Relaxed structures: Fm-3m ZrN(100) on Pm-3m CsPbF3(100)

2 cells of ZrN(100) on 1 of CsPbF3(100), with [010] along [010]; the film is strained by +4.8% and +4.8% in the plane and −1.7% along its normal. The learned potential PET-MAD placed the film on the substrate, for up to three pairs of terminations. DFT then relaxed up to 6 Å on each side of the interface, with the rest of the substrate held and the rest of the film rigid, and the same atoms of each slab alone.

The interface (4 Cs, 12 F, 12 N, 4 Pb and 12 Zr atoms), relaxed in r2SCAN+rVV10:
44
Lattice="4.8015 0 0 0 4.8015 0 0 0 44.8" pbc="T T F"
F 2.376 2.401 7.025
Cs 0.022 0.003 7.189
F 2.346 0.023 9.216
F 0.057 2.371 9.211
Pb 2.434 2.416 9.325
Cs 0 0 11.865
F 2.401 2.401 11.865
F 2.401 0 14.266
F 0 2.401 14.266
Pb 2.401 2.401 14.266
Cs 0 0 16.667
F 2.401 2.401 16.667
F 2.401 0 19.068
F 0 2.401 19.068
Pb 2.401 2.401 19.068
F 1.93 2.403 21.442
Cs 0.171 4.789 21.395
Pb 2.915 2.354 23.877
F 2.812 4.75 24.221
F 0.585 2.352 24.258
N 2.878 2.353 26.303
Zr 0.486 2.353 26.504
N 0.474 4.753 26.474
Zr 2.881 4.753 26.504
N 0.483 2.353 28.637
N 2.879 4.753 28.633
Zr 2.885 2.352 28.697
Zr 0.474 4.754 28.706
Zr 0.478 2.353 30.904
N 2.878 2.353 30.904
N 0.478 4.754 30.904
Zr 2.878 4.754 30.904
N 0.478 2.353 33.156
Zr 2.878 2.353 33.156
Zr 0.478 4.754 33.156
N 2.878 4.754 33.156
Zr 0.476 2.352 35.4
N 2.878 2.35 35.439
N 0.478 4.751 35.439
Zr 2.877 4.753 35.4
Zr 2.878 2.35 37.548
Zr 0.477 4.751 37.548
N 0.477 2.35 37.705
N 2.878 4.751 37.705

The strained slab of Fm-3m ZrN(100) alone (12 N and 12 Zr atoms), relaxed in r2SCAN+rVV10:
24
Lattice="4.8015 0 0 0 4.8015 0 0 0 25.6" pbc="T T F"
N 2.873 2.349 7.183
N 0.472 4.75 7.183
Zr 0.472 2.349 7.303
Zr 2.873 4.75 7.303
N 0.472 2.35 9.378
N 2.873 4.75 9.378
Zr 2.873 2.35 9.473
Zr 0.472 4.75 9.473
Zr 0.472 2.35 11.674
N 2.873 2.35 11.674
N 0.472 4.751 11.674
Zr 2.873 4.751 11.674
N 0.472 2.35 13.926
Zr 2.873 2.35 13.926
Zr 0.472 4.751 13.926
N 2.873 4.751 13.926
Zr 0.471 2.349 16.17
N 2.873 2.348 16.208
N 0.472 4.748 16.208
Zr 2.871 4.75 16.17
Zr 2.872 2.348 18.318
Zr 0.472 4.748 18.318
N 0.472 2.348 18.475
N 2.872 4.748 18.475

The interface (4 Cs, 12 F, 12 N, 4 Pb and 12 Zr atoms), relaxed in r2SCAN+rVV10:
44
Lattice="4.8015 0 0 0 4.8015 0 0 0 44.8" pbc="T T F"
Pb 2.391 2.399 7.186
F 2.389 0.003 7.595
F 4.801 2.4 7.596
F 2.397 2.399 9.394
Cs 4.796 4.801 9.534
F 2.401 0 11.884
F 0 2.401 11.884
Pb 2.401 2.401 11.884
Cs 0 0 14.285
F 2.401 2.401 14.285
F 2.401 0 16.686
F 0 2.401 16.686
Pb 2.401 2.401 16.686
Cs 0 0 19.087
F 2.401 2.401 19.087
F 2.349 0.002 21.13
F 0.09 2.397 21.053
Pb 2.416 2.4 21.403
Cs 0.066 4.798 23.251
F 1.415 2.397 24.048
Zr 1.398 2.399 26.256
N 3.777 2.398 26.265
N 1.376 4.795 26.258
Zr 3.76 4.796 26.428
N 1.385 2.397 28.426
Zr 3.788 2.396 28.544
Zr 1.372 4.798 28.541
N 3.77 4.797 28.487
Zr 1.382 2.397 30.749
N 3.783 2.397 30.749
N 1.382 4.797 30.749
Zr 3.783 4.797 30.749
N 1.382 2.397 33.002
Zr 3.783 2.397 33.002
Zr 1.382 4.797 33.002
N 3.783 4.797 33.002
Zr 1.38 2.396 35.246
Zr 3.781 4.796 35.246
N 3.783 2.394 35.284
N 1.382 4.795 35.284
Zr 3.782 2.394 37.394
Zr 1.381 4.795 37.394
N 1.382 2.394 37.551
N 3.782 4.795 37.551
